Relaxed crystal structures

HgCdSeS (R3m), relaxed in HSEsol:
{"group": "R3m", "cell": {"a": 4.214, "c": 20.643}, "sites": [["Hg", "3a", 0, 0, 0], ["Cd", "3a", 0, 0, 0.4922], ["Se", "3a", 0, 0, 0.6198], ["S", "3a", 0, 0, 0.1226]]}

HgCdSi2As4 (I-4), relaxed in HSEsol:
{"group": "I-4", "cell": {"a": 5.843, "c": 10.932}, "sites": [["Hg", "2a", 0, 0, 0], ["Cd", "2c", 0, 0.5, 0.25], ["Si", "2b", 0, 0, 0.5], ["Si", "2d", 0, 0.5, 0.75], ["As", "8g", 0.2884, 0.2505, 0.1253]]}

HgZnSi2As4 (I-4), relaxed in HSEsol:
{"group": "I-4", "cell": {"a": 5.698, "c": 10.915}, "sites": [["Hg", "2a", 0, 0, 0], ["Zn", "2c", 0, 0.5, 0.25], ["Si", "2b", 0, 0, 0.5], ["Si", "2d", 0, 0.5, 0.75], ["As", "8g", 0.2759, 0.261, 0.13]]}

HgZnAs4 (Pc), relaxed in HSEsol:
{"group": "Pc", "cell": {"a": 5.408, "b": 5.495, "c": 9.923, "beta": 90.8}, "sites": [["Hg", "2a", 0.252, 0.866, 0.15], ["Zn", "2a", 0.7503, 0.6565, 0.847], ["As", "2a", 0.5947, 0.1942, 0.1286], ["As", "2a", 0.078, 0.3408, 0.8609], ["As", "2a", 0.9017, 1.0123, 0.9851], ["As", "2a", 0.4181, 0.5106, -0.006]]}

BeHgSi2As4 (I-4), relaxed in HSEsol:
{"group": "I-4", "cell": {"a": 5.54, "c": 10.852}, "sites": [["Hg", "2a", 0, 0, 0], ["Be", "2c", 0, 0.5, 0.25], ["Si", "2b", 0, 0, 0.5], ["Si", "2d", 0, 0.5, 0.75], ["As", "8g", 0.2608, 0.2742, 0.1354]]}

BeHgGeSiAs4 (I-4), relaxed in HSEsol:
{"group": "I-4", "cell": {"a": 5.576, "c": 10.958}, "sites": [["Hg", "2a", 0, 0, 0], ["Be", "2c", 0, 0.5, 0.25], ["Si", "2b", 0, 0, 0.5], ["Ge", "2d", 0, 0.5, 0.75], ["As", "8g", 0.2546, 0.2802, 0.1328]]}

HgSe (P3121), relaxed in HSEsol:
{"group": "P3_121", "cell": {"a": 4.304, "c": 9.653}, "sites": [["Hg", "3a", 0.6872, 0, "1/3"], ["Se", "3b", 0.5104, 0, "5/6"]]}

HgAs2 (Pna21), relaxed in HSEsol:
{"group": "Pna2_1", "cell": {"a": 10.239, "b": 5.652, "c": 5.474}, "sites": [["Hg", "4a", 0.1546, 0.1131, 0.252], ["As", "4a", 0.1289, 0.4302, 0.5971], ["As", "4a", 0.9924, 0.2552, 0.9122]]}

HgZnSi2As4 (Pc), relaxed in HSEsol:
{"group": "Pn", "cell": {"a": 8.003, "b": 6.786, "c": 6.538, "beta": 89.97}, "sites": [["Hg", "2a", 0.625, 0.8415, 0], ["Zn", "2a", 0.3775, 0.659, 0.496], ["Si", "2a", 0.1272, 0.8195, -0.0074], ["Si", "2a", 0.8743, 0.6745, 0.493], ["As", "2a", 0.1207, 0.8019, 0.3537], ["As", "2a", 0.8906, 0.6719, 0.854], ["As", "2a", 0.6307, 0.8464, 0.3959], ["As", "2a", 0.3617, 0.6507, 0.8703]]}

HgZnSi2As4 (P2221), relaxed in HSEsol:
{"group": "P222_1", "cell": {"a": 5.7, "b": 10.936, "c": 5.703}, "sites": [["Hg", "2c", 0, 0.1312, 0.25], ["Zn", "2d", 0.5, 0.38, 0.25], ["Si", "2d", 0.5, 0.8728, 0.25], ["Si", "2c", 0, 0.6224, 0.25], ["As", "2a", 0.2822, 0, 0], ["As", "2b", 0.2304, 0.5, 0], ["As", "4e", 0.2605, 0.2582, 0.5266]]}
